Relaxed structures from a DFT study of Si on Ge's site next to a vacancy of Ge in GeO2 (P42/mnm)

They can include metastable forms and reference structures, such as a clean host or a free molecule. Learned potentials proposed many of the starting structures, and made any amorphous part.

A periodic cell (Ge46O96Si, charge -2, net moment 2 μB), relaxed in HSE06:
143
Lattice="0 8.8155 8.5845 8.8155 0 -8.5845 0 8.8155 -8.5845" pbc="T T T"
Ge 8.765 8.88 -14.386
O 7.477 7.458 -14.321
O 7.974 5.264 -12.887
O 5.273 7.971 -12.883
O 7.953 9.684 -12.867
O 7.464 7.465 -11.456
Ge 4.409 8.798 -11.44
O 5.758 10.161 -11.438
O 7.467 11.876 -11.44
O 7.955 5.271 -10.022
Ge 6.61 6.613 -10.02
O 5.26 7.943 -10
O 3.571 9.64 -10.012
O 7.966 9.666 -10.019
Ge 6.61 11.025 -10.009
O 5.264 12.367 -10.028
O 7.992 14.064 -10.013
O 7.427 3.095 -8.584
Ge 4.389 4.426 -8.572
Ge 8.807 4.396 -8.584
O 5.758 5.76 -8.581
O 7.472 7.463 -8.588
Ge 4.389 8.8 -8.57
O 1.428 10.206 -8.563
O 5.765 10.158 -8.583
O 7.475 11.869 -8.581
O 3.034 7.437 -8.484
O 5.24 3.567 -7.155
O 7.961 5.28 -7.154
Si 2.274 6.561 -7.161
O 5.29 7.957 -7.155
Ge 2.193 11.016 -7.191
Ge 6.613 11.017 -7.153
O 7.957 14.049 -7.151
Ge 6.628 15.464 -7.204
O 7.937 0.892 -7.09
Ge 6.688 2.138 -7.138
O 3.524 5.296 -7.141
Ge 6.619 6.609 -7.148
O 3.598 9.675 -7.139
O 7.966 9.665 -7.15
O 5.275 12.357 -7.138
O 0.908 7.725 -7.013
O 1.377 5.787 -5.806
O 3.09 7.41 -5.788
O 5.71 1.386 -5.701
O 3.053 3.058 -5.712
O 7.427 3.112 -5.697
Ge 4.412 4.404 -5.721
Ge 8.806 4.414 -5.72
O 5.758 5.76 -5.712
O 7.466 7.462 -5.713
Ge 4.412 8.797 -5.731
Ge 8.814 8.815 -5.704
O 1.371 10.148 -5.74
O 5.774 10.15 -5.714
O 3.055 11.871 -5.734
O 7.478 11.856 -5.711
Ge 4.426 13.217 -5.727
Ge 8.811 13.218 -5.735
O 5.768 14.582 -5.742
Ge 2.202 2.202 -4.268
Ge 6.605 2.209 -4.285
O 0.865 3.575 -4.299
O 5.249 3.562 -4.277
O 3.538 5.264 -4.299
O 7.973 5.275 -4.28
Ge 2.194 6.647 -4.332
Ge 6.613 6.615 -4.271
O 0.845 7.979 -4.324
O 5.256 7.959 -4.291
O 7.98 9.644 -4.268
O 3.545 9.651 -4.306
Ge 2.203 11.013 -4.315
Ge 6.633 10.984 -4.285
O 0.844 12.353 -4.3
O 5.273 12.37 -4.287
O 3.565 14.074 -4.307
Ge 2.214 15.419 -4.285
Ge 6.615 15.432 -4.318
Ge 0.012 4.421 -2.862
Ge 4.394 4.411 -2.857
O 1.342 5.779 -2.889
O 3.042 7.478 -2.883
Ge 0.001 8.817 -2.885
Ge 4.396 8.819 -2.864
O 1.354 10.168 -2.87
O 5.721 10.187 -2.863
O 3.057 11.873 -2.873
O 7.47 11.868 -2.853
Ge 0.015 13.22 -2.859
Ge 4.39 13.242 -2.866
O 1.39 14.516 -2.876
O 5.762 14.575 -2.873
O 3.105 16.245 -2.87
O 3.049 3.047 -2.839
O 5.763 5.76 -2.847
O 7.449 7.478 -2.847
O 7.989 9.827 -1.539
O 0.898 16.717 -1.487
Ge 2.187 2.169 -1.378
O 0.852 3.581 -1.436
O 3.541 5.276 -1.45
Ge 2.202 6.612 -1.443
Ge 6.627 6.618 -1.391
O 0.854 7.963 -1.441
O 5.223 7.965 -1.445
O 3.54 9.681 -1.43
Ge 2.202 11.023 -1.434
Ge 6.546 11.066 -1.417
O 0.866 12.363 -1.422
O 5.238 12.389 -1.433
O 3.55 14.095 -1.421
Ge 2.141 15.475 -1.405
O 3.108 3.112 -0.001
Ge 4.409 4.409 0
O 5.708 5.709 -0.001
O 1.344 5.764 -0.006
O 7.389 7.431 -0.019
O 3.048 7.47 -0.005
Ge 0.002 8.814 -0.002
Ge 4.413 8.816 -0.003
O 1.35 10.163 0.001
O 5.752 10.171 -0.007
O 3.05 11.879 0.005
Ge 0.028 13.249 0.01
O 1.419 14.551 0.08
O 0.839 3.578 1.439
O 3.552 5.266 1.445
Ge 2.208 6.605 1.432
O 0.853 7.962 1.434
O 5.233 7.975 1.439
O 3.541 9.676 1.428
Ge 2.205 11.015 1.439
O 0.855 12.349 1.438
O 1.352 5.756 2.863
O 3.057 7.467 2.863
Ge 4.402 8.827 2.864
O 1.352 10.165 2.874
O 0.87 7.94 4.28
O 3.543 9.661 4.305
O 1.339 10.173 5.735
Ge 0.079 8.72 5.792

A periodic cell (Ge46O96Si, charge -3, net moment 1 μB), relaxed in HSE06:
143
Lattice="0 8.8155 8.5845 8.8155 0 -8.5845 0 8.8155 -8.5845" pbc="T T T"
O 7.461 7.475 -14.316
O 7.965 5.254 -12.862
O 5.249 7.966 -12.862
O 7.903 9.63 -12.868
Ge 6.612 11.001 -12.883
O 7.468 11.867 -11.457
Ge 8.812 13.223 -11.473
O 7.461 7.465 -11.439
Ge 4.402 8.822 -11.42
O 5.743 10.175 -11.44
O 7.97 5.257 -10
Ge 6.61 6.613 -10.016
O 5.255 7.97 -9.996
O 3.548 9.662 -10.003
O 7.967 9.676 -10.021
Ge 6.616 11.03 -10.018
O 5.308 12.402 -10.036
O 7.961 14.078 -10.024
O 1.29 9.917 -8.733
O 7.424 3.061 -8.596
Ge 4.408 4.407 -8.585
O 5.753 5.749 -8.6
O 3.06 7.43 -8.588
O 7.476 7.473 -8.601
O 5.79 10.175 -8.595
O 7.483 11.875 -8.586
Ge 8.812 13.216 -8.594
Ge 4.398 8.838 -8.538
O 7.976 0.82 -7.254
Ge 6.631 2.187 -7.166
O 5.254 3.546 -7.154
O 3.544 5.256 -7.155
Ge 2.173 6.639 -7.161
Ge 6.614 6.612 -7.153
O 0.779 7.934 -7.232
O 3.621 9.603 -7.157
Ge 6.592 11.035 -7.152
O 5.293 12.397 -7.158
O 7.966 14.076 -7.158
O 7.915 5.318 -7.149
O 5.322 7.91 -7.15
O 7.97 9.677 -7.15
Ge 6.6 15.417 -7.144
Ge 4.387 8.838 -5.764
O 5.755 1.332 -5.738
O 7.444 3.03 -5.728
O 3.053 3.056 -5.723
Ge 4.41 4.414 -5.727
O 1.336 5.745 -5.732
O 5.755 5.752 -5.71
O 3.028 7.443 -5.725
O 7.482 7.479 -5.703
Ge 0.061 8.865 -5.744
O 1.29 10.1 -5.667
O 5.794 10.173 -5.71
O 7.485 11.878 -5.721
Ge 4.344 13.165 -5.713
Ge 8.812 13.223 -5.719
O 5.754 14.572 -5.714
O 3.113 11.934 -5.64
Ge 2.2 11.011 -4.47
O 3.553 0.858 -4.284
Ge 2.203 2.205 -4.273
O 5.26 3.548 -4.298
O 0.853 3.553 -4.284
O 3.55 5.261 -4.296
O 7.959 5.262 -4.311
Ge 2.186 6.609 -4.296
Ge 6.622 6.617 -4.295
O 0.812 7.896 -4.28
O 5.266 7.957 -4.309
O 3.572 9.651 -4.301
O 7.973 9.684 -4.27
Ge 6.611 11.035 -4.286
O 0.839 12.389 -4.3
O 5.323 12.407 -4.262
O 3.584 14.143 -4.257
Ge 2.211 15.435 -4.283
Ge 6.61 15.429 -4.295
O 3.064 3.069 -2.873
Ge 4.413 4.412 -2.863
O 1.36 5.737 -2.853
O 5.767 5.766 -2.871
O 3.049 7.467 -2.872
Ge 0.016 8.833 -2.877
Ge 4.404 8.815 -2.888
O 1.35 10.166 -2.886
O 5.766 10.16 -2.859
O 3.055 11.871 -2.876
Ge 4.388 13.203 -2.865
Ge 0.002 4.398 -2.837
O 7.479 7.468 -2.85
O 7.485 11.848 -2.841
O 1.334 14.602 -2.847
O 5.76 14.577 -2.85
O 3.031 16.307 -2.837
O 3.588 5.31 -1.451
Ge 2.203 11.019 -1.485
Ge 2.255 2.26 -1.351
O 0.836 3.534 -1.411
Ge 2.213 6.615 -1.433
Ge 6.605 6.61 -1.424
O 0.859 7.966 -1.436
O 5.26 7.964 -1.441
O 7.922 9.609 -1.363
O 3.554 9.663 -1.445
Ge 6.605 11.003 -1.421
O 0.848 12.373 -1.446
O 5.254 12.361 -1.431
O 3.547 14.072 -1.43
Ge 2.206 15.421 -1.415
O 0.818 16.805 -1.343
O 3.083 3.09 -0.071
Ge 4.331 4.334 0
Ge 0.014 4.403 0.041
O 1.358 5.787 -0.009
O 5.769 5.771 -0.001
O 3.057 7.484 -0.001
O 7.485 7.491 -0.001
Ge 0 8.817 -0.002
Ge 4.397 8.814 -0.008
Si 8.734 8.756 0.012
O 1.352 10.17 -0.014
O 5.726 10.163 0.003
O 3.052 11.869 -0.013
O 1.345 14.551 -0.004
O 0.779 3.597 1.412
O 3.579 5.297 1.427
Ge 2.217 6.594 1.434
O 0.861 7.97 1.435
O 5.254 7.965 1.427
O 3.545 9.671 1.431
Ge 2.203 11.022 1.42
O 0.855 12.366 1.428
Ge 0.03 4.376 2.817
O 1.355 5.79 2.873
O 3.056 7.487 2.867
Ge 0 8.817 2.873
Ge 4.405 8.814 2.865
O 1.351 10.17 2.867
O 0.863 7.983 4.321
Ge 0.006 8.849 5.761
O 1.357 10.182 5.755

A periodic cell (Ge46O96Si, charge -2, net moment 2 μB), relaxed in DD-r2SCAN (24.9% exact exchange):
143
Lattice="0 8.7384 8.5328 8.7384 0 -8.5328 0 8.7384 -8.5328" pbc="T T T"
Ge 8.683 8.808 -14.301
O 7.418 7.395 -14.236
O 7.902 5.221 -12.81
O 5.231 7.898 -12.806
O 7.88 9.602 -12.79
O 7.401 7.402 -11.387
Ge 4.371 8.721 -11.372
O 5.704 10.069 -11.369
O 7.403 11.774 -11.37
O 7.884 5.228 -9.962
Ge 6.552 6.554 -9.96
O 3.536 9.557 -9.952
O 7.894 9.584 -9.959
O 5.22 12.255 -9.966
O 7.919 13.943 -9.954
O 5.216 7.87 -9.94
Ge 6.552 10.927 -9.949
O 7.363 3.072 -8.535
Ge 4.352 4.385 -8.521
Ge 8.731 4.357 -8.532
O 5.705 5.705 -8.529
O 7.408 7.4 -8.536
Ge 4.35 8.724 -8.518
O 1.411 10.108 -8.509
O 5.712 10.065 -8.531
O 7.413 11.767 -8.53
O 3.013 7.372 -8.434
Ge 6.574 15.332 -7.162
Ge 6.617 2.13 -7.096
O 5.2 3.528 -7.112
O 3.496 5.245 -7.098
O 7.889 5.235 -7.111
Si 2.255 6.499 -7.118
Ge 6.561 6.551 -7.105
O 5.245 7.885 -7.111
O 3.563 9.593 -7.095
O 7.894 9.582 -7.106
Ge 2.17 10.916 -7.148
Ge 6.557 10.92 -7.109
O 5.231 12.246 -7.097
O 7.886 13.932 -7.109
O 7.856 0.896 -7.042
O 0.899 7.672 -6.985
O 1.364 5.729 -5.769
O 3.062 7.348 -5.752
O 5.654 1.372 -5.665
O 3.029 3.032 -5.678
O 7.362 3.09 -5.661
Ge 4.374 4.363 -5.684
Ge 8.729 4.374 -5.685
O 5.705 5.705 -5.678
O 7.402 7.399 -5.678
Ge 4.373 8.721 -5.696
Ge 8.737 8.737 -5.668
O 1.356 10.056 -5.704
O 5.721 10.058 -5.679
O 3.031 11.769 -5.7
O 7.416 11.756 -5.677
Ge 4.388 13.101 -5.695
O 5.716 14.452 -5.709
Ge 6.546 2.19 -4.259
O 0.858 3.538 -4.272
O 3.504 5.22 -4.271
O 7.901 5.232 -4.253
Ge 2.172 6.584 -4.306
O 0.839 7.906 -4.3
O 5.211 7.885 -4.266
O 3.512 9.57 -4.279
Ge 2.184 10.917 -4.289
Ge 6.575 10.89 -4.259
O 0.838 12.241 -4.274
O 5.23 12.258 -4.263
O 3.532 13.952 -4.283
Ge 2.195 15.282 -4.26
Ge 6.559 15.296 -4.293
Ge 2.182 2.182 -4.241
O 5.204 3.527 -4.249
Ge 6.554 6.555 -4.244
O 7.907 9.562 -4.241
O 1.327 5.723 -2.87
O 3.016 7.414 -2.866
Ge 0.001 8.739 -2.869
O 1.339 10.075 -2.853
O 3.032 11.772 -2.856
Ge 4.352 13.126 -2.851
O 1.377 14.383 -2.859
O 5.709 14.445 -2.856
O 3.083 16.103 -2.854
O 3.024 3.021 -2.821
Ge 0.009 4.379 -2.844
Ge 4.355 4.372 -2.838
O 5.709 5.706 -2.829
O 7.386 7.416 -2.831
Ge 4.357 8.74 -2.846
O 5.671 10.093 -2.845
O 7.406 11.768 -2.835
Ge 0.014 13.103 -2.841
O 7.913 9.728 -1.517
O 0.897 16.561 -1.483
Ge 2.164 2.145 -1.368
O 0.846 3.543 -1.426
O 3.507 5.231 -1.439
Ge 2.182 6.553 -1.435
Ge 6.571 6.562 -1.383
O 0.848 7.89 -1.433
O 5.179 7.891 -1.437
O 3.506 9.597 -1.422
Ge 2.182 10.926 -1.425
Ge 6.488 10.969 -1.408
O 0.86 12.251 -1.413
O 5.193 12.28 -1.426
O 3.516 13.973 -1.413
Ge 2.131 15.332 -1.397
O 3.08 3.083 0
Ge 4.37 4.369 0
O 1.329 5.71 -0.006
O 5.659 5.659 -0.001
O 3.023 7.407 -0.005
O 7.328 7.374 -0.021
Ge 0.001 8.736 -0.002
Ge 4.374 8.737 -0.003
O 1.335 10.071 0.001
O 5.695 10.081 -0.009
O 3.027 11.777 0.005
Ge 0.024 13.131 0.009
O 1.404 14.418 0.079
O 0.834 3.542 1.431
O 3.519 5.222 1.435
Ge 2.187 6.548 1.423
O 0.847 7.889 1.426
O 5.19 7.903 1.431
O 3.507 9.592 1.419
Ge 2.185 10.917 1.43
O 0.849 12.237 1.429
O 1.338 5.701 2.846
O 3.033 7.404 2.845
Ge 4.363 8.749 2.847
Ge 0 13.106 2.832
O 1.337 10.073 2.858
O 0.865 7.867 4.254
O 3.507 9.577 4.28
O 1.32 10.081 5.702
Ge 0.08 8.641 5.759

A periodic cell (Ge46O96Si, charge -3, net moment 1 μB), relaxed in DD-r2SCAN (24.9% exact exchange):
143
Lattice="0 8.7384 8.5328 8.7384 0 -8.5328 0 8.7384 -8.5328" pbc="T T T"
O 7.396 7.409 -14.229
O 7.89 5.209 -12.784
O 5.204 7.891 -12.783
O 7.827 9.544 -12.79
Ge 6.552 10.903 -12.804
O 7.396 7.4 -11.368
O 5.687 10.081 -11.37
O 7.404 11.762 -11.388
Ge 8.734 13.104 -11.404
Ge 4.36 8.742 -11.35
Ge 6.55 6.553 -9.953
O 7.892 9.591 -9.96
Ge 6.557 10.931 -9.957
O 5.265 12.291 -9.976
O 7.886 13.954 -9.963
O 7.896 5.211 -9.939
O 5.208 7.896 -9.935
O 3.508 9.578 -9.941
O 1.277 9.844 -8.665
O 7.36 3.034 -8.544
O 5.698 5.694 -8.546
O 3.032 7.367 -8.535
O 7.411 7.407 -8.546
Ge 8.737 8.738 -8.535
Ge 4.354 8.762 -8.485
O 5.734 10.081 -8.543
O 7.419 11.77 -8.533
Ge 8.734 13.098 -8.542
O 7.898 0.811 -7.208
O 0.773 7.857 -7.187
Ge 6.571 2.167 -7.122
O 5.208 3.509 -7.111
O 3.508 5.21 -7.112
O 7.845 5.267 -7.106
Ge 2.156 6.577 -7.117
Ge 6.554 6.552 -7.109
O 5.272 7.839 -7.106
O 3.582 9.523 -7.113
O 7.896 9.593 -7.106
Ge 6.533 10.934 -7.108
O 5.252 12.286 -7.113
O 7.89 13.952 -7.114
Ge 6.539 15.278 -7.101
O 5.699 1.316 -5.703
O 3.026 3.029 -5.687
O 7.38 3.004 -5.692
Ge 4.369 4.371 -5.692
O 1.321 5.69 -5.697
O 5.7 5.696 -5.676
O 3.003 7.379 -5.689
O 7.417 7.413 -5.67
Ge 8.737 8.738 -5.676
Ge 0.052 8.778 -5.709
Ge 4.342 8.763 -5.729
O 5.739 10.078 -5.674
O 7.421 11.772 -5.685
Ge 4.311 13.053 -5.679
Ge 8.733 13.105 -5.684
O 5.7 14.44 -5.678
O 1.271 10.003 -5.627
O 3.088 11.833 -5.601
Ge 2.179 10.912 -4.444
O 3.518 0.851 -4.257
O 0.846 3.517 -4.257
O 5.215 3.512 -4.272
O 3.515 5.215 -4.27
O 7.886 5.215 -4.286
Ge 2.166 6.548 -4.269
Ge 6.563 6.556 -4.27
O 0.804 7.82 -4.253
O 5.219 7.882 -4.282
O 3.536 9.568 -4.272
Ge 6.552 10.934 -4.26
O 0.833 12.273 -4.272
Ge 2.189 15.296 -4.257
Ge 6.55 15.292 -4.266
Ge 2.181 2.182 -4.245
O 7.9 9.598 -4.243
O 5.278 12.294 -4.235
O 3.549 14.02 -4.231
O 3.039 3.044 -2.855
O 5.713 5.71 -2.855
O 3.023 7.403 -2.854
Ge 4.364 8.735 -2.871
Ge 0.013 8.752 -2.86
O 1.334 10.071 -2.868
O 3.029 11.767 -2.858
Ge 0 4.358 -2.819
Ge 4.374 4.372 -2.844
O 1.344 5.681 -2.835
O 7.414 7.403 -2.833
O 5.712 10.066 -2.84
O 7.421 11.744 -2.823
Ge 4.348 13.086 -2.848
O 5.705 14.445 -2.83
O 1.318 14.467 -2.831
O 3.004 16.165 -2.819
Ge 2.181 10.92 -1.476
O 0.83 3.499 -1.404
O 3.554 5.267 -1.444
Ge 6.545 6.548 -1.418
Ge 2.191 6.555 -1.424
O 0.852 7.891 -1.427
O 5.214 7.888 -1.432
O 7.852 9.526 -1.354
O 3.519 9.579 -1.435
Ge 6.546 10.905 -1.412
O 5.209 12.248 -1.422
O 0.841 12.26 -1.437
O 3.511 13.951 -1.421
Ge 2.18 15.287 -1.406
Ge 2.239 2.245 -1.34
O 0.811 16.649 -1.336
O 3.065 3.072 -0.075
Ge 4.304 4.306 0.002
Ge 0.015 4.359 0.042
O 1.342 5.73 -0.009
O 5.711 5.712 -0.001
O 3.03 7.419 0
O 7.415 7.42 -0.001
Ge 4.357 8.735 -0.007
Si 8.654 8.672 0.013
O 1.336 10.075 -0.013
O 5.673 10.069 0.003
O 3.026 11.765 -0.013
Ge 4.365 13.104 -0.001
O 1.329 14.418 -0.003
O 0.774 3.554 1.401
O 3.546 5.255 1.421
Ge 2.194 6.534 1.425
O 0.854 7.895 1.427
O 5.209 7.889 1.419
O 3.51 9.587 1.423
Ge 2.182 10.923 1.412
O 0.848 12.252 1.421
Ge 0.033 4.329 2.799
Ge 4.364 8.734 2.849
O 1.339 5.732 2.856
O 3.028 7.422 2.85
O 1.335 10.075 2.851
O 0.856 7.907 4.295
Ge 0.006 8.765 5.728
O 1.342 10.087 5.724

A periodic cell (Ge46O96Si, charge -2, net moment 2 μB), relaxed in r2SCAN:
143
Lattice="0 8.8232 8.6103 8.8232 0 -8.6103 0 8.8232 -8.6103" pbc="T T T"
O 7.477 7.468 -14.366
Ge 8.787 8.864 -14.438
O 7.988 5.287 -12.936
O 5.277 7.976 -12.921
O 7.963 9.687 -12.913
O 7.471 7.476 -11.489
Ge 4.41 8.809 -11.474
O 5.761 10.168 -11.474
O 7.475 11.886 -11.476
O 7.967 5.283 -10.051
O 5.268 12.375 -10.057
Ge 6.617 6.618 -10.049
O 5.264 7.951 -10.031
O 3.566 9.655 -10.039
O 7.971 9.677 -10.048
Ge 6.617 11.033 -10.041
O 7.991 14.079 -10.041
O 7.456 3.085 -8.612
Ge 4.412 4.412 -8.61
Ge 8.816 4.404 -8.613
O 5.766 5.765 -8.607
O 7.48 7.473 -8.612
Ge 4.394 8.809 -8.598
O 1.404 10.201 -8.598
O 5.766 10.167 -8.611
O 7.481 11.882 -8.609
O 3.042 7.443 -8.512
Ge 6.685 2.139 -7.17
O 5.259 3.566 -7.176
O 3.53 5.298 -7.171
O 7.967 5.281 -7.176
Si 2.275 6.573 -7.186
Ge 6.625 6.617 -7.17
O 5.295 7.969 -7.178
O 3.587 9.685 -7.168
O 7.972 9.675 -7.165
Ge 2.187 11.023 -7.211
Ge 6.617 11.026 -7.177
O 5.272 12.37 -7.163
O 7.961 14.066 -7.177
Ge 6.625 15.467 -7.216
O 7.948 0.877 -7.126
O 0.914 7.722 -7.031
O 1.383 5.789 -5.827
O 3.099 7.415 -5.805
O 1.366 10.155 -5.762
O 3.053 11.881 -5.753
Ge 8.814 13.229 -5.755
O 5.767 14.593 -5.757
O 5.72 1.377 -5.722
O 3.06 3.062 -5.733
O 7.444 3.103 -5.722
Ge 4.416 4.411 -5.746
Ge 8.816 4.416 -5.738
O 5.762 5.765 -5.732
O 7.474 7.468 -5.728
Ge 4.414 8.807 -5.749
O 5.77 10.164 -5.738
O 7.479 11.878 -5.738
Ge 4.416 13.232 -5.741
Ge 2.205 2.206 -4.284
Ge 6.616 2.205 -4.302
O 0.87 3.583 -4.318
O 5.258 3.562 -4.296
O 3.54 5.269 -4.315
O 7.974 5.274 -4.294
Ge 6.618 6.619 -4.285
Ge 2.203 6.653 -4.34
O 0.851 7.98 -4.334
O 5.262 7.964 -4.305
O 3.543 9.659 -4.321
O 7.975 9.67 -4.283
Ge 2.203 11.022 -4.327
Ge 6.637 11.007 -4.303
O 0.846 12.362 -4.314
O 5.27 12.378 -4.31
O 3.561 14.089 -4.313
Ge 6.619 15.447 -4.327
O 3.057 3.056 -2.853
Ge 0.002 4.425 -2.877
Ge 4.401 4.414 -2.869
O 1.344 5.782 -2.896
O 5.761 5.762 -2.857
O 3.053 7.485 -2.888
O 7.457 7.473 -2.855
Ge 0 8.825 -2.893
Ge 4.407 8.83 -2.873
O 1.352 10.174 -2.878
O 5.726 10.193 -2.884
O 3.06 11.88 -2.881
O 7.461 11.922 -2.889
Ge 0.013 13.232 -2.867
Ge 4.408 13.241 -2.87
O 1.385 14.529 -2.88
O 5.771 14.587 -2.882
O 3.109 16.262 -2.874
O 3.542 5.278 -1.452
O 7.923 9.721 -1.477
O 0.904 16.734 -1.476
Ge 2.184 2.182 -1.393
O 0.855 3.584 -1.443
Ge 2.204 6.62 -1.446
Ge 6.629 6.631 -1.399
O 0.855 7.971 -1.443
O 5.237 7.971 -1.443
O 3.542 9.685 -1.437
Ge 2.207 11.031 -1.439
Ge 6.636 11.015 -1.438
O 0.866 12.372 -1.427
O 5.268 12.381 -1.44
O 3.558 14.102 -1.426
Ge 2.152 15.48 -1.411
O 3.099 3.107 -0.002
Ge 4.41 4.411 0
O 5.712 5.721 -0.002
O 1.344 5.77 -0.004
O 7.427 7.426 -0.007
O 3.054 7.479 -0.004
Ge 0.001 8.825 0.005
Ge 4.419 8.833 -0.002
O 1.35 10.171 0.001
O 5.74 10.193 -0.001
O 3.057 11.886 0.004
Ge 0.028 13.26 0.007
O 1.421 14.561 0.077
O 0.847 3.578 1.44
O 3.548 5.272 1.447
Ge 2.206 6.618 1.438
O 0.854 7.971 1.446
O 5.243 7.978 1.44
O 3.541 9.681 1.435
Ge 2.207 11.025 1.443
O 0.856 12.361 1.441
O 1.347 5.764 2.875
O 3.058 7.477 2.875
Ge 0 8.823 2.91
Ge 4.405 8.832 2.874
O 1.353 10.176 2.884
Ge 2.199 6.624 4.319
O 0.859 7.963 4.323
O 3.546 9.673 4.318
O 1.343 10.19 5.756
Ge 0.028 8.79 5.871

A periodic cell (Ge46O96Si, charge -3, net moment 1 μB), relaxed in r2SCAN:
143
Lattice="0 8.8232 8.6103 8.8232 0 -8.6103 0 8.8232 -8.6103" pbc="T T T"
O 7.469 7.483 -14.359
O 7.968 5.258 -12.901
O 5.253 7.969 -12.9
O 7.909 9.638 -12.907
Ge 6.616 11.009 -12.92
O 7.467 7.471 -11.474
Ge 4.404 8.826 -11.453
O 5.745 10.18 -11.473
O 7.473 11.875 -11.491
Ge 8.818 13.231 -11.506
O 7.971 9.683 -10.051
O 5.311 12.408 -10.063
O 7.965 14.088 -10.053
O 7.973 5.261 -10.03
Ge 6.614 6.617 -10.045
O 5.26 7.973 -10.025
O 3.547 9.668 -10.03
Ge 6.62 11.036 -10.047
O 1.283 9.934 -8.749
O 7.43 3.063 -8.62
O 5.756 5.75 -8.624
O 3.064 7.434 -8.613
O 7.482 7.477 -8.625
Ge 4.397 8.845 -8.561
Ge 8.822 8.822 -8.613
O 5.791 10.18 -8.62
O 7.49 11.884 -8.611
Ge 8.819 13.226 -8.619
O 7.979 0.821 -7.274
O 0.782 7.94 -7.254
Ge 6.634 2.187 -7.187
O 5.259 3.545 -7.173
O 3.544 5.26 -7.176
O 7.921 5.317 -7.17
Ge 2.174 6.643 -7.182
Ge 6.618 6.615 -7.174
O 5.324 7.914 -7.17
O 3.615 9.616 -7.177
O 7.973 9.684 -7.171
Ge 6.596 11.042 -7.173
O 5.297 12.405 -7.179
O 7.971 14.087 -7.179
Ge 6.608 15.432 -7.168
O 5.758 1.33 -5.754
Ge 4.387 8.845 -5.782
Ge 0.061 8.87 -5.762
O 7.452 3.032 -5.744
O 3.055 3.057 -5.738
Ge 4.411 4.414 -5.743
O 1.334 5.748 -5.748
O 5.757 5.752 -5.726
O 3.031 7.449 -5.741
O 7.487 7.482 -5.72
Ge 8.822 8.822 -5.729
O 1.29 10.114 -5.695
O 5.794 10.179 -5.727
O 3.111 11.94 -5.669
O 7.49 11.887 -5.738
Ge 4.347 13.175 -5.731
Ge 8.818 13.233 -5.736
O 5.757 14.583 -5.732
Ge 2.203 11.02 -4.484
O 3.554 0.857 -4.295
Ge 2.203 2.205 -4.279
O 5.263 3.546 -4.309
O 0.853 3.553 -4.296
O 3.55 5.263 -4.307
O 7.964 5.264 -4.324
Ge 2.188 6.612 -4.307
Ge 6.625 6.618 -4.306
O 0.815 7.902 -4.293
O 5.27 7.96 -4.321
O 3.571 9.659 -4.315
O 7.974 9.69 -4.285
Ge 6.615 11.042 -4.299
O 0.842 12.395 -4.312
O 5.327 12.415 -4.275
O 3.583 14.153 -4.27
Ge 2.21 15.446 -4.295
Ge 6.614 15.44 -4.308
O 3.063 3.066 -2.872
Ge 4.411 4.409 -2.868
O 1.358 5.739 -2.861
O 5.768 5.767 -2.877
O 3.052 7.472 -2.879
O 7.487 7.473 -2.858
Ge 0.014 8.837 -2.885
Ge 4.407 8.82 -2.897
O 1.349 10.171 -2.896
O 5.767 10.166 -2.868
O 3.058 11.88 -2.887
Ge 4.392 13.213 -2.873
O 1.331 14.612 -2.855
O 5.762 14.587 -2.858
Ge 0 4.4 -2.844
O 7.491 11.857 -2.85
O 3.033 16.32 -2.844
O 3.587 5.312 -1.453
Ge 2.203 11.026 -1.489
O 0.849 12.38 -1.451
O 0.835 3.535 -1.414
Ge 2.212 6.618 -1.437
Ge 6.611 6.615 -1.425
O 0.86 7.97 -1.441
O 5.264 7.968 -1.445
O 7.925 9.617 -1.369
O 3.554 9.67 -1.449
Ge 6.61 11.01 -1.425
O 5.259 12.368 -1.435
O 3.548 14.082 -1.435
Ge 2.21 15.429 -1.419
Ge 2.24 2.244 -1.335
O 0.818 16.813 -1.347
O 3.084 3.082 -0.06
Ge 4.333 4.335 0.002
Ge 0.014 4.401 0.042
O 1.355 5.787 -0.008
O 5.771 5.773 0
O 3.058 7.489 0
O 7.496 7.501 -0.001
Ge 4.399 8.82 -0.007
Si 8.754 8.779 0.012
O 1.35 10.175 -0.013
O 5.728 10.17 0.003
O 3.055 11.878 -0.012
Ge 4.41 13.231 0.001
O 1.344 14.56 -0.004
O 0.79 3.592 1.415
O 3.579 5.3 1.432
Ge 2.216 6.598 1.438
O 0.862 7.973 1.44
O 5.258 7.969 1.431
O 3.545 9.679 1.436
Ge 2.203 11.029 1.427
O 0.855 12.373 1.434
Ge 0.03 4.374 2.825
O 1.353 5.79 2.882
O 3.057 7.492 2.876
Ge 4.407 8.819 2.875
O 1.349 10.175 2.878
O 0.862 7.985 4.333
Ge 0.001 8.856 5.776
O 1.353 10.183 5.772
